Relaxed structures from a DFT study of aniline adsorbed on Ir(111), with a quarter layer of O in fcc hollows (2×2)

They can include metastable forms and reference structures, such as a clean host or a free molecule. Learned potentials proposed many of the starting structures, and made any amorphous part.

A slab (C6H7Ir64NO4), relaxed in r2SCAN+rVV10 with the first 32 atoms held:
82
Lattice="10.8437 0 0 -5.4218 9.3909 0 0 0 29" pbc="T T F"
Ir 0 1.565 5
Ir 2.711 1.565 5
Ir 5.422 1.565 5
Ir 8.133 1.565 5
Ir -1.355 3.913 5
Ir 1.355 3.913 5
Ir 4.066 3.913 5
Ir 6.777 3.913 5
Ir -2.711 6.261 5
Ir 0 6.261 5
Ir 2.711 6.261 5
Ir 5.422 6.261 5
Ir -4.066 8.608 5
Ir -1.355 8.608 5
Ir 1.355 8.608 5
Ir 4.066 8.608 5
Ir 1.355 0.783 7.213
Ir 4.066 0.783 7.213
Ir 6.777 0.783 7.213
Ir 9.488 0.783 7.213
Ir 0 3.13 7.213
Ir 2.711 3.13 7.213
Ir 5.422 3.13 7.213
Ir 8.133 3.13 7.213
Ir -1.355 5.478 7.213
Ir 1.355 5.478 7.213
Ir 4.066 5.478 7.213
Ir 6.777 5.478 7.213
Ir -2.711 7.826 7.213
Ir 0 7.826 7.213
Ir 2.711 7.826 7.213
Ir 5.422 7.826 7.213
Ir 0 0.002 9.422
Ir 2.702 0 9.421
Ir 8.147 -0.001 9.435
Ir 1.362 2.348 9.43
Ir 4.051 2.331 9.411
Ir 6.777 2.345 9.41
Ir 9.49 2.333 9.423
Ir -2.705 4.689 9.369
Ir -0.005 4.688 9.366
Ir 2.713 4.692 9.361
Ir 5.419 4.699 9.366
Ir -1.354 7.042 9.398
Ir 1.362 7.049 9.374
Ir 4.065 7.04 9.418
Ir -4.071 7.061 9.388
Ir 0.008 9.386 9.376
Ir -1.367 3.921 11.541
Ir 5.489 1.611 11.597
Ir 8.112 1.58 11.596
Ir 1.348 3.946 11.579
Ir 4.065 3.924 11.554
Ir 6.758 3.893 11.595
Ir 2.726 6.249 11.606
Ir 5.393 6.225 11.572
Ir -2.671 6.28 11.622
Ir -0.043 6.276 11.636
Ir -1.337 8.49 11.626
Ir -4.083 8.612 11.604
Ir 1.356 8.6 11.55
Ir -0.033 1.602 11.708
Ir 2.674 1.657 11.737
Ir 4.04 8.572 11.731
O 4.189 0.701 12.817
O 1.332 5.497 12.922
O 6.804 5.473 12.891
O 8.028 1.608 13.61
C 0.781 1 13.706
C -4.533 8.921 13.665
C -0.431 1.714 13.842
N 2.034 1.698 13.781
C 5.015 8.232 13.758
C 3.776 8.912 13.857
H 5.056 7.177 14.009
H 1.942 2.651 14.122
C 9.129 0.994 14.2
H -0.383 2.744 14.188
H 2.922 8.34 14.211
H 2.769 1.19 14.274
H -3.732 8.492 14.271
H 8.981 1.082 15.293

A slab (C6H7Ir64NO4), relaxed in r2SCAN+rVV10 with the first 32 atoms held:
82
Lattice="10.8437 0 0 -5.4218 9.3909 0 0 0 29" pbc="T T F"
Ir 0 1.565 5
Ir 2.711 1.565 5
Ir 5.422 1.565 5
Ir 8.133 1.565 5
Ir -1.355 3.913 5
Ir 1.355 3.913 5
Ir 4.066 3.913 5
Ir 6.777 3.913 5
Ir -2.711 6.261 5
Ir 0 6.261 5
Ir 2.711 6.261 5
Ir 5.422 6.261 5
Ir -4.066 8.608 5
Ir -1.355 8.608 5
Ir 1.355 8.608 5
Ir 4.066 8.608 5
Ir 1.355 0.783 7.213
Ir 4.066 0.783 7.213
Ir 6.777 0.783 7.213
Ir 9.488 0.783 7.213
Ir 0 3.13 7.213
Ir 2.711 3.13 7.213
Ir 5.422 3.13 7.213
Ir 8.133 3.13 7.213
Ir -1.355 5.478 7.213
Ir 1.355 5.478 7.213
Ir 4.066 5.478 7.213
Ir 6.777 5.478 7.213
Ir -2.711 7.826 7.213
Ir 0 7.826 7.213
Ir 2.711 7.826 7.213
Ir 5.422 7.826 7.213
Ir -1.352 2.348 9.381
Ir 1.361 2.349 9.399
Ir 6.778 2.349 9.399
Ir 4.07 2.36 9.414
Ir -2.704 4.689 9.377
Ir 0.001 4.689 9.381
Ir 2.721 4.691 9.393
Ir 5.418 4.691 9.399
Ir -4.061 7.047 9.377
Ir -1.35 7.036 9.403
Ir 1.36 7.045 9.378
Ir 4.07 7.038 9.399
Ir -5.413 9.387 9.38
Ir -2.709 9.388 9.382
Ir 0.006 9.39 9.379
Ir 2.711 9.389 9.383
Ir 0.049 1.593 11.633
Ir 2.638 1.595 11.628
Ir 5.493 1.592 11.628
Ir 8.082 1.596 11.634
Ir 1.341 3.845 11.623
Ir -1.354 3.912 11.559
Ir 4.068 3.923 11.65
Ir 6.791 3.853 11.619
Ir -2.662 6.282 11.634
Ir -0.046 6.282 11.633
Ir 2.757 6.318 11.612
Ir 5.378 6.313 11.61
Ir -1.352 8.516 11.632
Ir -4.06 8.607 11.561
Ir 1.354 8.608 11.56
Ir 4.068 8.557 11.629
O 4.065 0.757 12.798
O 9.488 0.783 12.855
O 1.379 5.466 12.863
O 6.759 5.471 12.865
N 4.05 4.174 13.816
H 3.184 4.684 13.992
H 4.83 4.808 13.985
H 6.291 3.01 14.633
C 4.142 3.014 14.656
H 2.01 2.795 14.81
C 5.395 2.506 14.98
C 2.978 2.386 15.083
C 5.479 1.339 15.726
C 3.075 1.221 15.831
H 6.453 0.932 15.968
C 4.322 0.691 16.145
H 2.172 0.72 16.157
H -1.03 9.164 16.714

A slab (Ir64O4), relaxed in r2SCAN+rVV10 with the first 32 atoms held:
68
Lattice="10.8437 0 0 -5.4218 9.3909 0 0 0 25" pbc="T T F"
Ir 0 1.565 5
Ir 2.711 1.565 5
Ir 5.422 1.565 5
Ir 8.133 1.565 5
Ir -1.355 3.913 5
Ir 1.355 3.913 5
Ir 4.066 3.913 5
Ir 6.777 3.913 5
Ir -2.711 6.261 5
Ir 0 6.261 5
Ir 2.711 6.261 5
Ir 5.422 6.261 5
Ir -4.066 8.608 5
Ir -1.355 8.608 5
Ir 1.355 8.608 5
Ir 4.066 8.608 5
Ir 1.355 0.783 7.213
Ir 4.066 0.783 7.213
Ir 6.777 0.783 7.213
Ir 9.488 0.783 7.213
Ir 0 3.13 7.213
Ir 2.711 3.13 7.213
Ir 5.422 3.13 7.213
Ir 8.133 3.13 7.213
Ir -1.355 5.478 7.213
Ir 1.355 5.478 7.213
Ir 4.066 5.478 7.213
Ir 6.777 5.478 7.213
Ir -2.711 7.826 7.213
Ir 0 7.826 7.213
Ir 2.711 7.826 7.213
Ir 5.422 7.826 7.213
Ir 8.13 0.034 9.428
Ir 4.08 2.346 9.379
Ir 9.458 2.334 9.426
Ir 1.368 2.354 9.402
Ir -2.704 4.691 9.381
Ir 0.003 4.686 9.379
Ir 2.716 4.692 9.37
Ir 5.43 4.685 9.378
Ir -4.06 7.045 9.382
Ir -1.351 7.04 9.403
Ir 1.364 7.045 9.379
Ir 4.067 7.029 9.402
Ir -5.417 9.388 9.383
Ir -2.709 9.384 9.382
Ir 0.007 9.387 9.381
Ir 6.798 2.336 9.453
Ir 0.052 1.574 11.548
Ir 4.085 8.557 11.548
Ir 2.669 1.59 11.636
Ir 5.41 1.586 11.608
Ir -1.345 3.908 11.557
Ir 1.371 3.87 11.623
Ir 4.065 3.913 11.561
Ir 6.753 3.912 11.609
Ir -2.666 6.289 11.636
Ir -0.06 6.294 11.644
Ir 2.756 6.267 11.623
Ir 5.38 6.282 11.636
Ir -4.104 8.63 11.565
Ir -1.358 8.553 11.637
Ir 1.364 8.598 11.557
Ir 8.146 1.558 11.684
O 4.045 0.762 12.88
O 1.343 5.484 12.86
O 6.784 5.505 12.881
O 8.182 1.494 13.445

A slab (C6H7Ir64NO4), relaxed in rev-vdW-DF2 with the first 32 atoms held:
82
Lattice="10.9141 0 0 -5.4571 9.4519 0 0 0 29.1885" pbc="T T F"
Ir 0 1.575 5.033
Ir 2.729 1.575 5.033
Ir 5.457 1.575 5.033
Ir 8.186 1.575 5.033
Ir -1.364 3.938 5.033
Ir 1.364 3.938 5.033
Ir 4.092 3.938 5.033
Ir 6.821 3.938 5.033
Ir -2.729 6.302 5.033
Ir 0 6.302 5.033
Ir 2.729 6.302 5.033
Ir 5.457 6.302 5.033
Ir -4.092 8.664 5.033
Ir -1.364 8.664 5.033
Ir 1.364 8.664 5.033
Ir 4.092 8.664 5.033
Ir 1.364 0.788 7.26
Ir 4.092 0.788 7.26
Ir 6.821 0.788 7.26
Ir 9.55 0.788 7.26
Ir 0 3.15 7.26
Ir 2.729 3.15 7.26
Ir 5.457 3.15 7.26
Ir 8.186 3.15 7.26
Ir -1.364 5.514 7.26
Ir 1.364 5.514 7.26
Ir 4.092 5.514 7.26
Ir 6.821 5.514 7.26
Ir -2.729 7.877 7.26
Ir 0 7.877 7.26
Ir 2.729 7.877 7.26
Ir 5.457 7.877 7.26
Ir -2.725 4.721 9.43
Ir -0.006 4.72 9.428
Ir 2.728 4.724 9.424
Ir 5.454 4.73 9.428
Ir -4.098 7.107 9.449
Ir 1.37 7.096 9.435
Ir 0.006 9.448 9.436
Ir 2.718 0.002 9.482
Ir 8.199 0.003 9.496
Ir 10.91 0.003 9.485
Ir 4.074 2.347 9.472
Ir 9.549 2.347 9.485
Ir 1.368 2.363 9.493
Ir 6.819 2.362 9.475
Ir -1.364 7.089 9.463
Ir 4.091 7.088 9.484
Ir -1.376 3.949 11.615
Ir 4.091 3.95 11.628
Ir 5.432 6.266 11.643
Ir 1.364 8.656 11.623
Ir 5.518 1.617 11.669
Ir 8.166 1.591 11.675
Ir 6.801 3.922 11.668
Ir 1.358 3.969 11.652
Ir -2.691 6.322 11.694
Ir -0.042 6.317 11.709
Ir 2.742 6.293 11.68
Ir -1.345 8.555 11.698
Ir -4.109 8.667 11.676
Ir -0.032 1.612 11.781
Ir 2.7 1.663 11.804
Ir 4.067 8.629 11.807
O 4.223 0.701 12.919
O 1.341 5.532 13.006
O 6.851 5.509 12.979
O 8.087 1.622 13.696
C -4.569 8.983 13.747
C 0.786 1.005 13.784
C 5.046 8.291 13.841
C -0.431 1.723 13.923
N 2.043 1.704 13.86
C 3.803 8.977 13.941
H 5.086 7.231 14.101
H 1.951 2.666 14.204
C 9.198 1.001 14.286
H -0.384 2.76 14.275
H 2.942 8.405 14.303
H 2.79 1.193 14.353
H -3.761 8.548 14.355
H 9.047 1.093 15.387

A slab (C6H7Ir64NO4), relaxed in vdW-DF2 with the first 32 atoms held:
82
Lattice="11.2731 0 0 -5.6365 9.7628 0 0 0 30.1484" pbc="T T F"
Ir 0 1.627 5.198
Ir 2.818 1.627 5.198
Ir 5.637 1.627 5.198
Ir 8.455 1.627 5.198
Ir -1.409 4.068 5.198
Ir 1.409 4.068 5.198
Ir 4.227 4.068 5.198
Ir 7.045 4.068 5.198
Ir -2.818 6.509 5.198
Ir 0 6.509 5.198
Ir 2.818 6.509 5.198
Ir 5.637 6.509 5.198
Ir -4.227 8.949 5.198
Ir -1.409 8.949 5.198
Ir 1.409 8.949 5.198
Ir 4.227 8.949 5.198
Ir 1.409 0.814 7.499
Ir 4.227 0.814 7.499
Ir 7.045 0.814 7.499
Ir 9.864 0.814 7.499
Ir 0 3.254 7.499
Ir 2.818 3.254 7.499
Ir 5.637 3.254 7.499
Ir 8.455 3.254 7.499
Ir -1.409 5.695 7.499
Ir 1.409 5.695 7.499
Ir 4.227 5.695 7.499
Ir 7.045 5.695 7.499
Ir -2.818 8.136 7.499
Ir 0 8.136 7.499
Ir 2.818 8.136 7.499
Ir 5.637 8.136 7.499
Ir 4.231 2.435 9.728
Ir -2.81 4.876 9.739
Ir -0.001 4.879 9.738
Ir 2.819 4.88 9.728
Ir 5.641 4.884 9.734
Ir 1.415 7.327 9.74
Ir 0.013 9.758 9.742
Ir 0 0 9.801
Ir 8.475 0 9.815
Ir 1.412 2.441 9.781
Ir 7.051 2.435 9.799
Ir 9.863 2.428 9.803
Ir -4.231 7.343 9.763
Ir -1.414 7.327 9.777
Ir 4.23 7.315 9.778
Ir -2.841 9.755 9.773
Ir 2.8 1.691 12.024
Ir -1.402 4.083 11.993
Ir 4.232 4.054 12.01
Ir 5.568 6.469 12.03
Ir 1.404 8.943 11.999
Ir 8.465 1.638 12.085
Ir 0.007 1.686 12.102
Ir 5.694 1.673 12.083
Ir 1.441 4.01 12.084
Ir 7.03 3.992 12.087
Ir 2.877 6.505 12.073
Ir -2.737 6.558 12.114
Ir -0.088 6.564 12.131
Ir -1.408 8.858 12.116
Ir -4.25 8.982 12.119
Ir 4.198 8.904 12.16
O 4.249 0.785 13.331
O 1.388 5.703 13.318
O 7.079 5.691 13.31
O 8.607 1.678 14.145
C -0.198 1.591 14.337
C 5.229 8.492 14.372
C -4.704 9.099 14.361
C 4.03 9.243 14.391
H 5.187 7.428 14.562
C 0.962 0.767 14.654
C 9.702 0.972 14.712
H -0.116 2.607 14.722
H 3.13 8.735 14.723
H -3.926 8.502 14.828
H 2.954 0.841 15.125
N 2.058 1.313 15.211
H 2.118 2.324 15.264
H 9.568 1.082 15.804
